Relaxed surfaces of La2PtO4 (I4/mmm)

Miller indices refer to the conventional cell with roughly a = 4.1 Å, c = 12.6 Å. A slab's termination, or an adsorbate's site, needn't be the most stable one. Unless it was free, the lattice is the bulk crystal's, which may come from another functional.

A (001) slab (8 La, 16 O and 4 Pt atoms), relaxed in r2SCAN with the first 10 atoms held:
28
Lattice="5.7454 0 0 0 5.7454 0 0 0 28.3463" pbc="T T F"
La 0 0 12.242
La 2.873 2.873 12.242
Pt 2.873 0 14.173
O 1.436 1.436 14.173
O 4.309 1.436 14.173
Pt 0 2.873 14.173
O 1.436 4.309 14.173
O 4.309 4.309 14.173
La 0 0 16.104
La 2.873 2.873 16.104
Pt 2.873 2.873 7.869
O 4.155 1.59 8.175
O 1.59 4.155 8.175
La 2.873 0 9.739
La 0 2.873 9.739
O 1.423 1.423 10.908
O 4.322 4.322 10.908
O 4.308 1.437 11.053
O 1.437 4.308 11.053
O 1.435 1.435 17.293
O 4.31 4.31 17.293
O 4.296 1.45 17.438
O 1.45 4.296 17.438
La 2.873 0 18.607
La 0 2.873 18.607
O 1.282 1.282 20.172
O 4.463 4.463 20.172
Pt 0 0 20.477

A (001) slab (4 La, 8 O and 2 Pt atoms), relaxed in r2SCAN with the first 6 atoms held:
14
Lattice="4.0626 0 0 0 4.0626 0 0 0 26.415" pbc="T T F"
O 2.031 0 10.997
O 0 2.031 10.997
La 0 0 12.242
O 2.031 0 14.173
O 0 2.031 14.173
Pt 2.031 2.031 14.173
Pt 0 0 7.739
O 2.031 0 8.007
O 0 2.031 8.007
La 2.031 2.031 9.656
La 0 0 15.834
O 2.031 0 17.312
O 0 2.031 17.312
La 2.031 2.031 18.331

A (105) slab (20 La, 40 O and 10 Pt atoms), relaxed in r2SCAN with the first 26 atoms held:
70
Lattice="8.1252 0 0 -2.0313 11.9798 0 0 0 26.4123" pbc="T T F"
La 0 2.345 11.569
La 4.063 2.345 11.569
O 2.031 11.942 11.59
O 6.094 11.942 11.59
O 0 5.091 12.129
Pt 2.031 5.091 12.129
O 4.063 5.091 12.129
Pt 6.094 5.091 12.129
La 0 7.838 12.689
La 4.063 7.838 12.689
O 0 10.22 12.668
O 4.063 10.22 12.668
O 2.031 3.369 13.206
O 6.094 3.369 13.206
O 2.031 8.498 13.745
O 6.094 8.498 13.745
La 2.031 10.881 13.723
La 6.094 10.881 13.723
O 0 1.647 14.283
Pt 2.031 1.647 14.283
O 4.063 1.647 14.283
Pt 6.094 1.647 14.283
La 0 4.393 14.843
La 4.063 4.393 14.843
O 0 6.776 14.822
O 4.063 6.776 14.822
O -0.085 1.585 7.364
Pt 6.058 11.826 8.054
O 1.985 5.151 8.334
La 1.905 2.862 8.424
La 6.189 2.902 8.444
O 6.121 5.197 8.422
O 6.375 10.159 8.907
O 4.042 3.397 9.312
O 2.028 10.351 9.275
La 4.032 5.8 9.404
La 0.037 5.889 9.404
O 0.005 3.528 9.52
Pt 6.101 8.547 9.952
Pt 2.034 8.573 10.031
O 4.066 8.381 10.133
O 0.01 8.299 10.195
O 2.044 1.711 10.431
O 6.073 1.721 10.441
La 0.056 11.206 10.526
La 4.006 11.207 10.531
O 2.088 6.639 10.866
O 5.927 6.799 11.03
O -0.211 11.914 15.372
O 6.24 0.075 15.503
La 2.087 7.489 15.884
La 6.038 7.536 15.882
O 2.039 5.017 15.979
O 6.083 5.021 15.969
O 6.105 10.185 16.245
O 2.043 10.559 16.261
Pt 4.035 10.166 16.389
Pt 0.039 10.195 16.462
O -0.005 3.19 16.899
La -0.017 0.82 16.996
La 4.106 0.991 17.035
O 4.06 3.381 17.111
O 4.022 8.385 17.135
O 0.325 8.586 17.511
O 2.032 1.558 18
La 1.907 3.851 17.977
La 6.208 3.887 17.982
O 6.102 1.584 18.064
Pt 0.004 6.914 18.357
O -0.046 5.171 19.04

A (103) slab (16 La, 32 O and 8 Pt atoms), relaxed in r2SCAN with the first 22 atoms held:
56
Lattice="4.0626 0 0 0 17.6065 0 0 0 27.3675" pbc="T T F"
La 0 8.791 12.089
La 2.031 17.594 12.089
O 0 5.991 12.218
Pt 2.031 5.991 12.218
Pt 0 14.794 12.218
O 2.031 14.794 12.218
La 0 3.191 12.347
La 2.031 11.994 12.347
O 0 0.886 12.951
O 2.031 9.69 12.951
O 2.031 4.585 13.684
O 0 13.388 13.684
O 0 8.283 14.417
O 2.031 17.087 14.417
La 0 5.979 15.021
La 2.031 14.782 15.021
O 0 3.179 15.15
Pt 2.031 3.179 15.15
Pt 0 11.982 15.15
O 2.031 11.982 15.15
La 0 0.379 15.279
La 2.031 9.182 15.279
O 0 1.625 8.304
O 2.031 5.236 8.6
O 0 13.985 8.556
O 0 9.07 8.945
Pt 2.031 9.135 8.897
La 2.031 2.914 9.137
La 0 11.731 9.188
Pt 0 0.082 9.406
La 0 6.054 9.42
La 2.031 14.861 9.357
O 2.031 17.416 9.494
O 2.031 12.56 9.999
O 0 3.877 10.089
O 0 16.08 10.714
O 2.031 7.391 10.87
O 2.031 2.316 11.457
O 0 11.135 11.451
O 2.031 6.838 15.917
O 0 15.657 15.911
O 0 10.582 16.498
O 2.031 1.893 16.653
O 2.031 14.096 17.279
O 0 5.413 17.368
O 0 0.557 17.874
La 2.031 11.919 17.947
Pt 2.031 0.284 17.962
La 0 3.112 18.01
La 2.031 6.243 18.18
La 0 15.059 18.231
O 2.031 8.903 18.423
Pt 0 8.839 18.47
O 2.031 3.988 18.812
O 0 12.737 18.768
O 2.031 16.348 19.064

A (116) slab (28 La, 56 O and 14 Pt atoms), relaxed in r2SCAN with the first 38 atoms held:
98
Lattice="10.7067 0 0 0 11.4907 0 0 0 27.5721" pbc="T T F"
La 9.54 0 11.931
La 9.54 5.745 11.931
Pt 6.082 0 12.081
O 0.729 1.436 12.081
O 0.729 4.309 12.081
Pt 6.082 5.745 12.081
O 0.729 7.182 12.081
O 0.729 10.054 12.081
La 2.624 0 12.232
La 2.624 5.745 12.232
O 4.926 1.436 12.934
O 4.926 4.309 12.934
O 4.926 7.182 12.934
O 4.926 10.054 12.934
La 7.228 2.873 13.636
La 7.228 8.618 13.636
O 9.123 1.436 13.786
Pt 3.77 2.873 13.786
O 9.123 4.309 13.786
O 9.123 7.182 13.786
Pt 3.77 8.618 13.786
O 9.123 10.054 13.786
La 0.312 2.873 13.936
La 0.312 8.618 13.936
O 2.614 1.436 14.638
O 2.614 4.309 14.638
O 2.614 7.182 14.638
O 2.614 10.054 14.638
La 4.916 0 15.341
La 4.916 5.745 15.341
Pt 1.458 0 15.491
O 6.811 1.436 15.491
O 6.811 4.309 15.491
Pt 1.458 5.745 15.491
O 6.811 7.182 15.491
O 6.811 10.054 15.491
La 8.706 0 15.641
La 8.706 5.745 15.641
O 1.281 1.342 8.194
O 1.281 10.142 8.197
La 3.417 5.742 8.535
O 5.206 4.38 8.585
O 5.219 7.092 8.608
La 3.362 11.487 8.574
O 5.377 1.371 8.706
O 5.375 10.108 8.705
Pt 0.017 -0.001 8.775
La 6.92 5.726 8.878
Pt 9.815 5.742 9.006
La 7.059 11.486 8.978
O 9.763 3.826 9.192
O 9.758 7.657 9.21
O 9.322 1.214 9.679
O 9.314 10.278 9.672
La 1.11 2.762 10.191
O 2.946 7.162 10.249
La 1.11 8.726 10.189
Pt 8.41 2.839 10.264
O 2.95 4.327 10.252
Pt 8.404 8.655 10.269
O 3.086 1.421 10.423
La 4.937 2.863 10.412
La 4.935 8.621 10.415
O 3.091 10.061 10.425
O 7.145 4.389 10.96
O 7.239 7.035 10.963
O 7.068 1.609 11.285
O 7.053 9.87 11.281
O 0.135 1.306 16.334
O 0.142 4.406 16.287
O 0.566 7.182 16.539
O 0.581 10.043 16.537
Pt 9.877 8.622 17.024
La 2.468 2.872 17.089
O 4.444 1.45 17.191
La 6.248 2.874 17.213
O 4.442 4.296 17.191
La 2.711 8.621 17.274
La 6.646 8.616 17.315
O 4.66 7.142 17.383
O 4.664 10.096 17.389
Pt 9.964 2.878 17.452
O 8.758 7.17 17.733
O 8.765 10.079 17.736
O 9.168 1.518 18.602
O 9.146 4.267 18.551
La 0.359 5.906 18.608
La 0.363 11.339 18.605
O 2.057 1.333 18.763
O 2.046 4.42 18.754
O 2.197 7.137 19.002
O 2.199 10.105 19
La 3.966 0.101 19.067
La 3.963 5.651 19.063
Pt 7.526 4.151 19.646
Pt 7.536 1.655 19.665
O 5.953 0.955 20.286
O 5.966 4.872 20.298
